Relaxed structures: P63/mmc Er(10-10) on C2/c Cu6Sn5(001)

2 cells of Er(10-10) on 1 of Cu6Sn5(001), with [1-213] along [1-10]; the film is strained by +1.4% and −0.8% in the plane and −0.2% along its normal. The learned potential PET-MAD placed the film on the substrate, for up to three pairs of terminations. DFT then relaxed up to 6 Å on each side of the interface, with the rest of the substrate held and the rest of the film rigid, and the same atoms of each slab alone.

The interface (Cu18Er16Sn15), relaxed in r2SCAN+rVV10:
49
Lattice="6.56 0 0 2.5684 6.0363 0 0 0 40.32" pbc="T T F"
Sn 4.397 1.266 7.375
Cu 6.888 4.803 8.001
Sn 7.318 2.23 8.22
Cu 2.195 0.068 8.326
Cu 4.937 3.542 8.685
Sn 2.634 4.811 9.104
Cu 3.103 2.123 9.649
Sn 6.126 5.542 10.457
Cu 1.204 0.843 10.678
Sn 5.445 2.159 10.891
Cu 8.467 5.558 11.676
Sn 2.377 2.969 12.026
Cu 6.565 4.127 12.616
Cu 6.83 1.588 13.071
Sn 4.279 5.446 13.071
Cu 4.597 2.826 13.527
Sn 4.776 0.167 14.117
Cu 2.527 1.638 14.444
Sn 6.843 3.122 15.213
Cu 0.612 0.405 15.5
Sn 3.488 3.734 15.761
Cu 7.807 5.239 16.569
Sn 3 0.659 16.905
Cu 5.726 4.045 17.43
Cu 3.5 5.302 17.871
Sn 6.071 1.434 18.054
Cu 3.751 2.739 18.31
Sn 7.977 3.909 18.925
Cu 1.913 1.342 19.466
Sn 4.629 4.57 20.094
Cu 6.598 0.17 20.588
Sn 4.223 1.734 20.758
Cu 6.968 5.247 20.823
Er 6.939 2.894 21.967
Er 2.278 0.275 22.567
Er 5.53 0.162 23.32
Er 3.62 3.303 23.378
Er 1.275 1.792 25.348
Er 5.936 4.66 25.4
Er 4.532 1.685 26.351
Er 2.676 4.787 26.385
Er 2.319 0.214 28.452
Er 6.884 3.232 28.452
Er 5.599 0.214 29.534
Er 3.603 3.232 29.534
Er 1.32 1.724 31.518
Er 5.884 4.742 31.518
Er 4.604 1.72 32.638
Er 2.608 4.739 32.638

The strained slab of P63/mmc Er(10-10) alone (Er16), relaxed in r2SCAN+rVV10:
16
Lattice="6.56 0 0 2.5684 6.0363 0 0 0 24" pbc="T T F"
Er 2.29 0.205 6.996
Er 6.854 3.223 6.996
Er 5.57 0.206 8.06
Er 3.574 3.224 8.06
Er 1.292 1.714 9.938
Er 5.856 4.732 9.938
Er 4.572 1.714 10.989
Er 2.576 4.733 10.989
Er 2.289 0.207 13.088
Er 6.853 3.225 13.088
Er 5.569 0.206 14.171
Er 3.573 3.225 14.171
Er 1.289 1.717 16.155
Er 5.854 4.735 16.155
Er 4.573 1.713 17.275
Er 2.577 4.731 17.275

The interface (Cu18Er16Sn15), relaxed in r2SCAN+rVV10:
49
Lattice="6.56 0 0 2.5684 6.0363 0 0 0 40.32" pbc="T T F"
Sn 8.148 3.799 7.359
Sn 4.803 4.57 7.728
Cu 1.847 1.244 7.817
Cu 9.024 5.966 8.617
Sn 4.262 1.528 8.738
Cu 6.957 4.874 9.549
Cu 2.182 0.039 10.003
Sn 7.232 2.216 9.961
Cu 4.99 3.558 10.404
Sn 2.64 4.69 10.975
Cu 3.126 2.066 11.282
Sn 6.175 5.513 12.096
Cu 1.225 0.81 12.346
Sn 5.414 2.176 12.634
Cu 8.469 5.568 13.403
Sn 2.382 2.922 13.73
Cu 6.565 4.127 14.32
Cu 6.83 1.588 14.775
Sn 4.279 5.446 14.775
Cu 4.597 2.826 15.23
Sn 4.759 0.173 15.795
Cu 2.533 1.641 16.13
Sn 6.824 3.128 16.943
Cu 0.617 0.415 17.124
Sn 3.505 3.686 17.502
Cu 7.824 5.204 18.208
Sn 3.085 0.7 18.631
Cu 5.816 4.137 19.438
Cu 3.587 5.344 19.435
Sn 5.994 1.417 19.46
Cu 3.878 2.86 20.347
Cu 1.769 1.622 20.675
Sn 8.098 4.289 20.763
Er 4.175 5.41 22.187
Er 6.079 2.55 22.338
Er 2.777 2.548 23.255
Er 7.389 5.579 23.493
Er 5.078 3.999 25.342
Er 0.609 0.985 25.362
Er 3.853 1.003 26.374
Er 1.807 4.024 26.369
Er 6.121 2.496 28.445
Er 4.126 5.514 28.445
Er 2.841 2.495 29.528
Er 7.405 5.513 29.528
Er 0.558 0.988 31.511
Er 5.122 4.006 31.511
Er 3.841 0.984 32.631
Er 1.845 4.002 32.631

The interface (Cu18Er16Sn15), relaxed in r2SCAN+rVV10:
49
Lattice="6.56 0 0 2.5684 6.0363 0 0 0 40.32" pbc="T T F"
Sn 4.169 1.441 7.404
Cu 6.415 0.147 7.462
Cu 6.963 4.924 8.168
Sn 7.366 2.334 8.428
Cu 2.165 0.054 8.49
Cu 5.015 3.541 8.877
Sn 2.697 4.676 9.507
Cu 3.143 2.069 9.863
Sn 6.123 5.519 10.634
Cu 1.203 0.836 10.883
Sn 5.463 2.166 11.115
Cu 8.457 5.558 11.923
Sn 2.382 2.922 12.252
Cu 6.565 4.127 12.842
Cu 6.83 1.588 13.297
Sn 4.279 5.446 13.297
Cu 4.597 2.826 13.752
Sn 4.776 0.167 14.342
Cu 2.527 1.638 14.669
Sn 6.843 3.122 15.438
Cu 0.62 0.39 15.726
Sn 3.496 3.725 15.99
Cu 7.816 5.212 16.806
Sn 3.005 0.638 17.116
Cu 5.748 4.046 17.687
Cu 3.481 5.269 18.105
Sn 6.112 1.428 18.203
Cu 3.76 2.715 18.53
Sn 7.983 3.967 19.277
Cu 1.91 1.33 19.666
Sn 4.812 4.615 20.218
Cu 2.567 5.989 20.724
Sn 4.37 1.438 20.784
Er 6.873 3.365 22.133
Er 2.175 0.444 22.63
Er 3.597 3.469 23.218
Er 5.511 0.397 23.441
Er 1.283 2.057 25.369
Er 5.839 4.859 25.394
Er 4.508 1.895 26.375
Er 2.629 5.015 26.363
Er 2.286 0.435 28.453
Er 6.85 3.453 28.453
Er 5.566 0.435 29.535
Er 3.57 3.453 29.535
Er 1.286 1.945 31.519
Er 5.851 4.963 31.519
Er 4.57 1.941 32.639
Er 2.574 4.96 32.639
